Relaxed structures: P31c Si3N4(10-10) on P-4m2 InGaSb2(100) [zincblende (110)]

2 cells of Si3N4(10-10) on 3 of InGaSb2(100), with [1-210] along [011]; the film is strained by +0.7% and −2.7% in the plane and +0.7% along its normal. The learned potential PET-MAD placed the film on the substrate, for up to three pairs of terminations. DFT then relaxed up to 6 Å on each side of the interface, with the rest of the substrate held and the rest of the film rigid, and the same atoms of each slab alone.

The strained slab of P31c Si3N4(10-10) alone (96 N and 72 Si atoms), relaxed in r2SCAN+rVV10:
168
Lattice="4.4447 6.3882 0 -8.8893 6.3882 0 0 0 33.6" pbc="T T F"
N -0.808 7.387 6.506
N -5.252 10.58 6.506
N -1.873 4.732 6.695
N -6.318 7.926 6.694
N -2.388 1.818 7.11
N -6.833 5.012 7.11
Si -1.801 6.258 7.215
Si -6.246 9.452 7.215
Si 0.511 7.62 7.404
Si -3.933 10.814 7.404
Si -2.404 3.561 7.721
Si -6.849 6.755 7.721
Si -1.103 1.347 8.375
Si -5.548 4.541 8.375
N 0.624 1.093 8.615
N -3.821 4.286 8.615
N 1.951 3.573 8.75
N -2.493 6.767 8.75
N -1.319 2.959 8.938
N -5.763 6.153 8.938
N 0.129 7.62 9.07
N -4.316 10.814 9.07
N 2.572 6.445 9.281
N -1.873 9.64 9.281
Si 2.951 4.774 9.549
Si -1.494 7.969 9.549
Si 1.242 2.329 9.8
Si -3.202 5.523 9.8
Si 1.301 7.171 10.22
Si -3.143 10.366 10.22
Si -1.443 3.24 10.585
Si -5.888 6.434 10.585
N -1.88 4.88 10.789
N -6.324 8.074 10.79
N 0.16 2.84 11.092
N -4.285 6.034 11.092
N -2.599 2.088 11.188
N 2.913 4.363 11.236
N -7.043 5.282 11.188
N -1.531 7.557 11.236
N 0.728 5.996 11.329
N -3.716 9.191 11.329
Si -0.941 6.003 11.707
Si -5.386 9.197 11.707
Si 1.917 5.234 12.312
Si -2.527 8.428 12.312
Si 0.273 2.788 12.829
Si -4.172 5.982 12.829
Si 1.972 8.1 12.854
Si -2.473 11.294 12.854
N 2.721 6.552 13.106
N -1.723 9.746 13.106
N -1.347 2.915 13.397
N 1.194 4.13 13.426
N -1.028 5.727 13.424
N -5.791 6.109 13.397
N -3.25 7.324 13.426
N -5.472 8.921 13.424
N 0.876 1.318 13.451
N -3.569 4.512 13.451
N 0.499 8.148 13.741
N -3.945 11.342 13.741
Si -1.949 4.385 14.02
Si 4.194 6.502 13.991
Si -6.393 7.579 14.02
Si -0.25 9.696 13.991
Si -0.269 6.817 14.54
Si -4.713 10.012 14.54
Si 1.359 4.376 15.133
Si -3.086 7.57 15.133
N 3.007 4.372 15.558
N 0.758 5.931 15.58
N -1.437 7.566 15.558
N -3.686 9.125 15.58
N -0.41 0.479 15.673
N -4.855 3.673 15.673
N -2.098 4.4 15.744
N -6.543 7.594 15.744
N 0.432 3.245 16.061
N -4.013 6.439 16.061
Si 0.757 1.572 16.333
Si -3.687 4.766 16.333
Si 3.545 5.562 16.697
Si -0.9 8.756 16.697
Si -0.902 3.966 16.901
Si -5.347 7.16 16.901
Si 0.76 6.363 17.265
Si -3.684 9.557 17.265
N 0.434 8.035 17.538
N -4.011 11.229 17.538
N -0.413 5.273 17.922
N 2.348 5.995 17.855
N -4.858 8.467 17.922
N -2.097 9.189 17.855
N 0.754 1.14 18.018
N -1.439 2.778 18.043
N -3.691 4.334 18.018
N -5.883 5.972 18.043
Si -3.088 2.78 18.467
Si -7.532 5.974 18.467
Si -0.271 2.027 19.06
Si -4.715 5.221 19.06
Si -0.25 4.906 19.605
Si 2.495 5.983 19.58
Si -4.695 8.1 19.605
Si -1.949 9.177 19.58
N 0.499 3.358 19.857
N -3.946 6.552 19.857
N 0.875 6.109 20.148
N -3.569 9.303 20.148
N -1.028 0.936 20.177
N -3.25 2.533 20.175
N -5.473 4.13 20.177
N 3.098 4.512 20.203
N -7.695 5.727 20.175
N -1.347 7.706 20.203
N -1.723 4.954 20.491
N -6.168 8.148 20.491
Si 1.972 3.308 20.742
Si -2.472 6.502 20.742
Si 0.274 7.58 20.771
Si -4.171 10.774 20.771
Si -2.491 3.623 21.291
Si -6.936 6.817 21.291
Si -0.919 1.195 21.892
Si -5.364 4.389 21.892
N 0.75 1.188 22.264
N -3.694 4.382 22.264
N -1.5 2.753 22.361
N 1.845 3.683 22.406
N -5.945 5.947 22.361
N -2.6 6.877 22.406
N 0.167 7.619 22.504
N -4.277 10.813 22.504
N 2.577 6.468 22.805
N -1.867 9.662 22.805
Si 3.01 4.827 23.012
Si -1.435 8.021 23.012
Si 1.317 2.364 23.37
Si -3.128 5.558 23.37
Si 1.255 7.108 23.796
Si -3.19 10.302 23.796
Si -1.473 3.168 24.049
Si -5.918 6.362 24.049
N -1.85 4.842 24.299
N -6.295 8.036 24.299
N 0.148 2.806 24.523
N -4.296 6 24.523
N 3.128 4.543 24.655
N -1.316 7.737 24.655
N -2.485 1.971 24.837
N -6.929 5.165 24.837
N 0.638 5.869 24.976
N -3.807 9.063 24.976
Si -1.088 6.127 25.211
Si -5.533 9.321 25.211
Si 2.053 5.149 25.878
Si -2.392 8.343 25.878
Si 0.526 2.819 26.191
Si -3.918 6.013 26.191
Si -1.8 1.472 26.384
Si -6.244 4.666 26.384
N 2.073 3.402 26.493
N -2.371 6.596 26.493
N 2.596 6.326 26.89
N -1.848 9.52 26.89
N -0.796 2.603 27.088
N -5.241 5.797 27.088
